Crystal record: BeCu2GeS4 (I-4)

This crystal was modelled from BeCu2GeTe4 (I-4; itself a constructed crystal) by replacing Te by S.

Method
VASP relaxed the cell in HSE06, with PBE PAW potentials (Be, S, Cu, Ge_d), a 500 eV cutoff, Gaussian smearing of 0.02 eV, 25% exact exchange screened at 0.2 1/Å, and energies, forces and stresses corrected to twice the k-points along each axis by r2SCAN's change. A copy was also relaxed with r2SCAN (VASP) and the machine-learned potential PET-OMAD-S+D3(BJ).

Computing times, on virtual CPUs of a shared Intel Xeon server
Method | k-points | One run
HSE06 (VASP) | 3×3×3 | not given
r2SCAN (VASP) | 6×6×6 | not given
rSCAN (GPAW) | 6×6×6 | 5.1 min on 2 CPUs
TASK (GPAW) | 6×6×6 | 2.6 min on 2 CPUs
ωB97X (VASP) | 3×3×3 | not given
PET-OMAD-S+D3(BJ) | n/a | under 1 s on 1 CPU
One run is the wall time to compute the 8-atom cell from scratch, at fixed geometry with those k-points, plus any analysis of its bands, orbitals and charges, which differs between methods. Semilocal runs correct the energies, forces and stresses of HSE06 (VASP) for a coarse k-mesh, and a single run's time leaves them out.

The formation energy's elemental references include the S8 molecule. The HSE06 k-mesh is coarse, which can put its gap about 0.05 eV off.

Properties
Property | HSE06 | r2SCAN | PET-OMAD-S+D3(BJ)
Band gap (eV) | 2.42 | 1.29 | n/a
Formation energy (eV/atom) | −0.628 | −0.633 | −0.624
Volume per atom (Å³) | 17.31 | 17.13 | 16.28
Bulk modulus (GPa) | n/a | n/a | 95
Harmonic-mean electron mass (m_e) | n/a | 0.427 | n/a
Harmonic-mean hole mass (m_e) | n/a | 0.54 | n/a

In HSE06 the gap is indirect; the valence edge is mainly Cu d and S p. ωB97X typically makes a semiconductor's gap 4.2 eV too wide. The hybrid ωB97X in the program VASP disagrees on the band gap, giving 7.10 eV.

Stability
At 0 K, PET-OMAD-S+D3(BJ) finds no imaginary vibration in a supercell of 64 atoms.

Structure
The crystal is tetragonal (I-4). Its primitive cell in POSCAR format:
BeCu2GeS4
1.0
-2.6233 2.6233 5.0294
2.6233 -2.6233 5.0294
2.6233 2.6233 -5.0294
Be Cu Ge S
1 2 1 4
Direct
0.5 0.5 0
0 0 0
0.25 0.75 0.5
0.75 0.25 0.5
0.1398 0.6074 0.9865
0.3926 0.379 0.5324
0.621 0.1534 0.0135
0.8466 0.8602 0.4676